Relaxed structures: Fm-3m SrF2(111) on I-42m Zr3GeO8(001)

5 cells of SrF2(111) on 3 of Zr3GeO8(001), with [1-21] along [110]; the film is strained by +4.1% and +0.2% in the plane and −1.7% along its normal. The learned potential PET-MAD placed the film on the substrate, for up to three pairs of terminations. DFT then relaxed up to 6 Å on each side of the interface, with the rest of the substrate held and the rest of the film rigid, and the same atoms of each slab alone.

The interface (60 F, 12 Ge, 96 O, 30 Sr and 36 Zr atoms), relaxed in r2SCAN+rVV10:
234
Lattice="5.0088 5.0088 0 -10.0177 5.0088 0 0 0 53.76" pbc="T T F"
O 1.334 1.342 7.097
O -6.355 3.671 7.095
O -1.346 3.671 7.095
O 3.663 3.671 7.095
O -3.675 6.351 7.097
O 1.334 6.351 7.097
Ge -2.51 2.505 7.802
Ge 2.499 2.505 7.802
Ge -2.51 7.514 7.802
Zr -5.015 5.011 8.032
Zr -0.006 5.011 8.032
Zr 5.003 5.011 8.032
O -1.429 1.425 8.763
O -3.591 3.585 8.764
O 1.418 3.585 8.764
O -6.438 6.434 8.763
O -1.429 6.434 8.763
O -3.591 8.594 8.764
O 0.961 0.966 9.699
O -5.98 4.044 9.697
O -0.971 4.044 9.697
O 4.038 4.044 9.697
O -4.048 5.975 9.699
O 0.961 5.975 9.699
Zr -5.01 2.507 10.588
Zr -0.002 2.507 10.588
Zr -7.517 5.012 10.588
Zr -2.508 5.012 10.588
Zr 2.501 5.012 10.588
Zr -5.01 7.516 10.588
O -1.531 1.532 11.519
O -3.479 3.48 11.517
O 1.53 3.48 11.517
O -6.539 6.541 11.519
O -1.531 6.541 11.519
O -3.479 8.489 11.517
O 1.069 1.069 12.281
O -6.078 3.94 12.281
O -1.069 3.94 12.281
O 3.94 3.94 12.281
O -3.94 6.078 12.281
O 1.069 6.078 12.281
Ge 0 0 13.218
Zr -2.504 2.504 13.218
Zr 2.504 2.504 13.218
Ge -5.009 5.009 13.218
Ge 0 5.009 13.218
Zr -2.504 7.513 13.218
O -1.069 1.069 14.155
O -3.94 3.94 14.155
O 1.069 3.94 14.155
O -6.078 6.078 14.155
O -1.069 6.078 14.155
O -3.94 8.949 14.155
O 1.519 1.519 14.88
O -6.528 3.49 14.88
O -1.519 3.49 14.88
O 3.49 3.49 14.88
O -3.49 6.528 14.88
O 1.519 6.528 14.88
Zr -5.009 2.504 15.831
Zr 0 2.504 15.831
Zr -7.513 5.009 15.831
Zr -2.504 5.009 15.831
Zr 2.504 5.009 15.831
Zr -5.009 7.513 15.831
O -0.986 0.986 16.783
O -4.023 4.023 16.783
O 0.985 4.023 16.783
O -5.994 5.994 16.783
O -0.986 5.994 16.783
O -4.023 9.032 16.783
O 1.435 1.435 17.508
O -6.444 3.573 17.508
O -1.435 3.573 17.508
O 3.573 3.573 17.508
O -3.573 6.444 17.508
O 1.435 6.444 17.508
Zr 0 0 18.445
Ge -2.504 2.504 18.445
Ge 2.504 2.504 18.445
Zr -5.009 5.009 18.445
Zr 0 5.009 18.445
Ge -2.504 7.513 18.445
O -1.435 1.435 19.382
O -3.573 3.573 19.382
O 1.435 3.573 19.382
O -6.444 6.444 19.382
O -1.435 6.444 19.382
O -3.573 8.582 19.382
O 0.986 0.985 20.107
O -5.994 4.023 20.107
O -0.986 4.023 20.107
O 4.023 4.023 20.107
O -4.023 5.994 20.107
O 0.985 5.994 20.107
Zr -5.009 2.504 21.058
Zr 0 2.504 21.058
Zr -7.513 5.009 21.058
Zr -2.504 5.009 21.058
Zr 2.504 5.009 21.058
Zr -5.009 7.513 21.058
O -1.533 1.528 21.982
O -3.466 3.475 21.974
O 1.517 3.501 22.014
O -6.543 6.527 21.981
O -1.522 6.514 22.036
O -3.482 8.516 22.043
O 1.054 1.085 22.738
O -6.048 3.892 22.737
O -3.972 6.128 22.722
O -6.04 8.903 22.727
O -1.059 3.921 22.781
O 1.06 6.1 22.771
Ge -5.02 5.024 23.63
Ge -5 10.005 23.65
Zr -2.5 2.495 23.687
Zr 2.497 2.496 23.67
Ge 0.01 5.006 23.69
Zr -2.489 7.527 23.71
O -1.175 0.988 24.494
O -3.839 4.017 24.476
O -6.229 5.963 24.507
O 1.121 3.98 24.61
O -1.082 6.041 24.646
O -3.894 9.045 24.674
O -3.59 6.571 25.312
O -6.439 8.454 25.328
O 1.466 1.599 25.367
O 1.478 6.564 25.449
O -1.452 3.446 25.454
O -6.44 3.463 25.469
Zr -2.681 4.919 26.124
Zr 2.649 5.042 26.166
Zr -7.421 5.154 26.254
Zr -0.129 7.29 26.447
Zr -4.886 7.707 26.386
Zr 0.117 2.662 26.471
O -1.022 1.093 27.149
O -3.945 3.809 27.175
O -5.871 6.089 27.15
O 1.166 4.236 27.267
O -1.599 6.106 27.307
O -3.452 8.76 27.396
F -8.431 6.423 27.897
F -6.16 8.646 28.001
F -0.899 3.167 28.532
F 0.233 6.979 28.698
F -4.009 5.931 29.332
Sr -0.214 0.637 29.425
Sr -3.239 3.668 29.529
Sr -6.269 6.677 29.547
Sr -2.302 7.481 29.454
Sr 0.652 4.699 29.598
F -5.943 4.31 30.258
F 2.511 6.23 30.251
F -4.58 8.465 30.319
F 1.447 2.414 30.352
F -1.529 5.287 30.4
F -0.276 0.657 31.97
F -3.337 3.602 31.977
F -6.293 6.653 32.015
F -2.308 7.595 31.996
F 0.722 4.652 32.058
Sr 1.386 2.309 32.809
Sr -5.658 4.3 32.76
Sr -1.64 5.314 32.828
Sr 2.409 6.303 32.79
Sr -4.61 8.32 32.781
F -0.947 2.979 33.586
F 3.06 3.981 33.586
F -7.959 4.983 33.586
F -3.952 5.985 33.586
F 0.055 6.986 33.586
F 1.373 2.297 35.268
F -5.639 4.301 35.268
F -1.632 5.303 35.268
F 2.375 6.304 35.268
F -4.638 8.308 35.268
Sr -0.956 2.973 36.065
Sr 3.051 3.975 36.065
Sr -7.968 4.977 36.065
Sr -3.961 5.978 36.065
Sr 0.046 6.98 36.065
F -0.279 0.642 36.862
F -3.284 3.647 36.862
F 0.723 4.649 36.862
F -6.29 6.652 36.862
F -2.283 7.654 36.862
F -0.964 2.965 38.544
F 3.043 3.967 38.544
F -7.977 4.969 38.544
F -3.97 5.97 38.544
F 0.037 6.972 38.544
Sr -0.288 0.636 39.341
Sr -3.293 3.641 39.341
Sr 0.714 4.643 39.341
Sr -6.298 6.646 39.341
Sr -2.291 7.648 39.341
F -2.617 1.31 40.138
F 1.39 2.311 40.138
F -5.622 4.315 40.138
F -1.615 5.317 40.138
F -4.62 8.322 40.138
F -0.297 0.628 41.82
F -3.302 3.633 41.82
F 0.705 4.635 41.82
F -6.307 6.638 41.82
F -2.3 7.64 41.82
Sr 1.378 2.306 42.619
Sr -5.635 4.309 42.619
Sr -1.628 5.311 42.619
Sr 2.379 6.313 42.619
Sr -4.633 8.317 42.619
F -0.946 2.98 43.424
F 3.061 3.982 43.424
F -7.958 4.984 43.424
F -3.951 5.986 43.424
F 0.056 6.987 43.424
F 1.363 2.283 45.075
F -5.649 4.287 45.075
F -1.642 5.289 45.075
F 2.365 6.29 45.075
F -4.647 8.294 45.075
Sr -0.966 2.959 45.876
Sr 3.041 3.96 45.876
Sr -7.978 4.962 45.876
Sr -3.971 5.964 45.876
Sr 0.036 6.966 45.876
F -0.297 0.62 46.647
F -3.302 3.626 46.647
F 0.705 4.627 46.647
F -6.308 6.631 46.647
F -2.3 7.633 46.647

The strained slab of Fm-3m SrF2(111) alone (60 F and 30 Sr atoms), relaxed in r2SCAN+rVV10:
90
Lattice="5.0088 5.0088 0 -10.0177 5.0088 0 0 0 32" pbc="T T F"
F -0.936 2.982 7.054
F 3.069 3.986 7.056
F -7.949 4.987 7.056
F -3.944 5.989 7.058
F 0.063 6.994 7.055
Sr -0.273 0.645 7.827
Sr -3.276 3.647 7.829
Sr 0.73 4.649 7.828
Sr -6.282 6.653 7.828
Sr -2.275 7.656 7.826
F -2.6 1.325 8.627
F 1.409 2.322 8.63
F -5.604 4.326 8.632
F -1.596 5.326 8.63
F -4.603 8.335 8.63
F -0.293 0.627 10.278
F -3.296 3.632 10.28
F 0.714 4.632 10.279
F -6.301 6.636 10.28
F -2.296 7.637 10.278
Sr 1.385 2.302 11.086
Sr -5.627 4.307 11.086
Sr -1.62 5.308 11.086
Sr 2.388 6.309 11.086
Sr -4.625 8.312 11.086
F -0.942 2.979 11.885
F 3.065 3.98 11.885
F -7.954 4.982 11.885
F -3.947 5.984 11.885
F 0.06 6.986 11.885
F 1.378 2.297 13.567
F -5.634 4.3 13.567
F -1.627 5.302 13.567
F 2.38 6.304 13.567
F -4.633 8.307 13.567
Sr -0.951 2.972 14.364
Sr 3.056 3.974 14.364
Sr -7.963 4.976 14.364
Sr -3.956 5.978 14.364
Sr 0.051 6.979 14.364
F -0.274 0.641 15.161
F -3.28 3.646 15.161
F 0.728 4.648 15.161
F -6.285 6.652 15.161
F -2.278 7.653 15.161
F -0.959 2.964 16.843
F 3.048 3.966 16.843
F -7.972 4.968 16.843
F -3.965 5.97 16.843
F 0.042 6.971 16.843
Sr -0.283 0.635 17.64
Sr -3.288 3.64 17.64
Sr 0.719 4.642 17.64
Sr -6.293 6.646 17.64
Sr -2.286 7.647 17.64
F -2.612 1.309 18.437
F 1.395 2.311 18.437
F -5.617 4.314 18.437
F -1.61 5.316 18.437
F -4.615 8.321 18.437
F -0.292 0.627 20.119
F -3.297 3.632 20.119
F 0.71 4.634 20.119
F -6.302 6.638 20.119
F -2.295 7.639 20.119
Sr 1.383 2.305 20.918
Sr -5.63 4.309 20.918
Sr -1.623 5.311 20.918
Sr 2.384 6.312 20.918
Sr -4.628 8.316 20.918
F -0.941 2.979 21.723
F 3.066 3.981 21.723
F -7.953 4.983 21.723
F -3.946 5.985 21.723
F 0.061 6.987 21.723
F 1.368 2.283 23.374
F -5.644 4.286 23.374
F -1.637 5.288 23.374
F 2.37 6.29 23.374
F -4.642 8.293 23.374
Sr -0.961 2.958 24.175
Sr 3.046 3.96 24.175
Sr -7.973 4.962 24.175
Sr -3.966 5.963 24.175
Sr 0.041 6.965 24.175
F -0.292 0.62 24.946
F -3.297 3.625 24.946
F 0.71 4.627 24.946
F -6.303 6.63 24.946
F -2.296 7.632 24.946

The interface (60 F, 12 Ge, 96 O, 30 Sr and 36 Zr atoms), relaxed in r2SCAN+rVV10:
234
Lattice="5.0088 5.0088 0 -10.0177 5.0088 0 0 0 53.76" pbc="T T F"
O 1.163 1.177 7.056
O -6.179 3.853 7.057
O -1.17 3.853 7.057
O 3.839 3.853 7.057
O -3.845 6.186 7.056
O 1.163 6.186 7.056
Zr -5.014 2.514 8.014
Zr -0.005 2.514 8.014
Zr -7.52 5.018 8.013
Zr -2.511 5.018 8.013
Zr 2.498 5.018 8.013
Zr -5.014 7.523 8.014
O -1.504 1.508 8.906
O -3.507 3.511 8.904
O 1.502 3.511 8.904
O -6.513 6.516 8.906
O -1.504 6.516 8.906
O -3.507 8.52 8.904
O 1.074 1.077 9.731
O -6.082 3.934 9.731
O -1.073 3.934 9.731
O -3.935 6.085 9.731
O 1.074 6.085 9.731
O -6.082 8.943 9.731
Ge 0 0 10.642
Zr -2.505 2.506 10.618
Zr 2.503 2.506 10.618
Ge -5.009 5.009 10.642
Ge 0 5.009 10.642
Zr -2.505 7.514 10.618
O -1.079 1.078 11.554
O -3.929 3.932 11.554
O 1.079 3.932 11.554
O -6.087 6.087 11.554
O -1.079 6.087 11.554
O -3.929 8.941 11.554
O 1.519 1.519 12.297
O -6.528 3.49 12.297
O -1.519 3.49 12.297
O 3.49 3.49 12.297
O -3.49 6.528 12.297
O 1.519 6.528 12.297
Zr -5.009 2.504 13.249
Zr 0 2.504 13.249
Zr -7.513 5.009 13.249
Zr -2.504 5.009 13.249
Zr 2.504 5.009 13.249
Zr -5.009 7.513 13.249
O -0.986 0.986 14.201
O -4.023 4.023 14.201
O 0.985 4.023 14.201
O -5.994 5.994 14.201
O -0.986 5.994 14.201
O -4.023 9.032 14.201
O 1.435 1.435 14.926
O -6.444 3.573 14.926
O -1.435 3.573 14.926
O 3.573 3.573 14.926
O -3.573 6.444 14.926
O 1.435 6.444 14.926
Zr 0 0 15.863
Ge -2.504 2.504 15.863
Ge 2.504 2.504 15.863
Zr -5.009 5.009 15.863
Zr 0 5.009 15.863
Ge -2.504 7.513 15.863
O -1.435 1.435 16.8
O -3.573 3.573 16.8
O 1.435 3.573 16.8
O -6.444 6.444 16.8
O -1.435 6.444 16.8
O -3.573 8.582 16.8
O 0.986 0.985 17.525
O -5.994 4.023 17.525
O -0.986 4.023 17.525
O 4.023 4.023 17.525
O -4.023 5.994 17.525
O 0.985 5.994 17.525
Zr -5.009 2.504 18.476
Zr 0 2.504 18.476
Zr -7.513 5.009 18.476
Zr -2.504 5.009 18.476
Zr 2.504 5.009 18.476
Zr -5.009 7.513 18.476
O -1.519 1.519 19.428
O -3.49 3.49 19.428
O 1.519 3.49 19.428
O -6.528 6.528 19.428
O -1.519 6.528 19.428
O -3.49 8.499 19.428
O 1.069 1.069 20.153
O -6.078 3.94 20.153
O -1.069 3.94 20.153
O 3.94 3.94 20.153
O -3.94 6.078 20.153
O 1.069 6.078 20.153
Ge 0 0 21.09
Zr -2.504 2.504 21.09
Zr 2.504 2.504 21.09
Ge -5.009 5.009 21.09
Ge 0 5.009 21.09
Zr -2.504 7.513 21.09
O -1.065 1.074 22.012
O -3.934 3.944 22.012
O 1.071 3.941 22.016
O -6.082 6.07 22.017
O -1.067 6.079 22.016
O -3.948 8.944 22.017
O -1.521 3.487 22.745
O -6.525 3.478 22.786
O 3.478 3.492 22.786
O -8.484 6.523 22.765
O -3.494 6.542 22.766
O 1.524 6.533 22.781
Zr -0.016 2.474 23.678
Zr -7.453 5.028 23.704
Zr -2.534 4.993 23.679
Zr 2.483 5.013 23.744
Zr 0.005 7.491 23.743
Zr -4.99 7.573 23.704
O -0.957 0.954 24.613
O -4.053 4.049 24.614
O 0.959 3.986 24.638
O -5.964 6.045 24.637
O -1.021 5.966 24.638
O -3.969 9.059 24.637
O 1.4 1.479 25.447
O -1.495 3.51 25.406
O -3.528 6.405 25.448
O 1.376 6.381 25.434
O -6.399 3.64 25.474
O -6.375 8.625 25.474
Zr -0.118 4.889 26.274
Zr -9.916 5.053 26.3
Zr -4.962 5.106 26.3
Ge -2.565 2.44 26.408
Ge 2.491 2.581 26.36
Ge -2.427 7.498 26.359
O -1.519 1.25 27.2
O -3.755 3.485 27.199
O -6.512 6.442 27.229
O -3.575 8.509 27.23
O 1.48 3.707 27.271
O -1.301 6.487 27.273
F -1.021 3.986 27.891
F -9.272 5.689 28.197
F -4.332 5.746 28.202
Sr -7.491 6.891 29.575
Sr -3.111 7.518 29.574
Sr -4.391 3.722 29.66
Sr 3.736 5.614 29.661
Sr -0.14 4.852 29.902
F -6.727 4.613 30.102
F -5.388 8.287 30.103
F -3.318 1.676 30.186
F 0.145 2.372 30.38
F 2.085 4.083 30.441
F -2.623 5.138 30.379
F -0.911 7.077 30.441
F -7.283 6.673 32.006
F -3.329 7.728 32.005
F -1.221 0.694 32.111
F -4.3 3.773 32.111
F -0.267 4.726 32.242
Sr -6.62 4.356 32.798
Sr 1.433 6.427 32.821
Sr -5.646 8.392 32.798
Sr 0.427 2.398 32.856
Sr -2.595 5.421 32.855
F -1.926 3.067 33.62
F 2.081 4.069 33.62
F -8.938 5.071 33.62
F -4.931 6.072 33.62
F -0.924 7.074 33.62
F 0.394 2.385 35.301
F -6.618 4.389 35.301
F -2.611 5.391 35.301
F 1.396 6.392 35.301
F -5.617 8.396 35.301
Sr -1.934 3.061 36.099
Sr 2.072 4.063 36.099
Sr -8.947 5.065 36.099
Sr -4.94 6.066 36.099
Sr -0.933 7.068 36.099
F -1.258 0.73 36.895
F -4.263 3.735 36.895
F -0.256 4.737 36.895
F -7.269 6.74 36.895
F -3.262 7.742 36.895
F -1.943 3.053 38.578
F 2.064 4.055 38.578
F -8.956 5.057 38.578
F -4.949 6.058 38.578
F -0.942 7.06 38.578
Sr -1.267 0.724 39.375
Sr -4.272 3.729 39.375
Sr -0.265 4.731 39.375
Sr -7.277 6.734 39.375
Sr -3.27 7.736 39.375
F 0.412 2.399 40.172
F -6.601 4.403 40.172
F -2.594 5.405 40.172
F 1.413 6.406 40.172
F -5.599 8.41 40.172
F -1.276 0.716 41.854
F -4.281 3.721 41.854
F -0.274 4.723 41.854
F -7.286 6.726 41.854
F -3.279 7.728 41.854
Sr 0.399 2.394 42.653
Sr -6.614 4.397 42.653
Sr -2.607 5.399 42.653
Sr 1.4 6.401 42.653
Sr -5.612 8.405 42.653
F -1.925 3.068 43.457
F 2.082 4.07 43.457
F -8.937 5.072 43.457
F -4.93 6.074 43.457
F -0.923 7.075 43.457
F 0.384 2.371 45.109
F -6.628 4.375 45.109
F -2.621 5.377 45.109
F 1.386 6.378 45.109
F -5.626 8.382 45.109
Sr -1.945 3.047 45.91
Sr 2.062 4.048 45.91
Sr -8.957 5.05 45.91
Sr -4.95 6.052 45.91
Sr -0.943 7.054 45.91
F -1.276 0.708 46.681
F -4.281 3.714 46.681
F -0.274 4.715 46.681
F -7.287 6.719 46.681
F -3.28 7.721 46.681
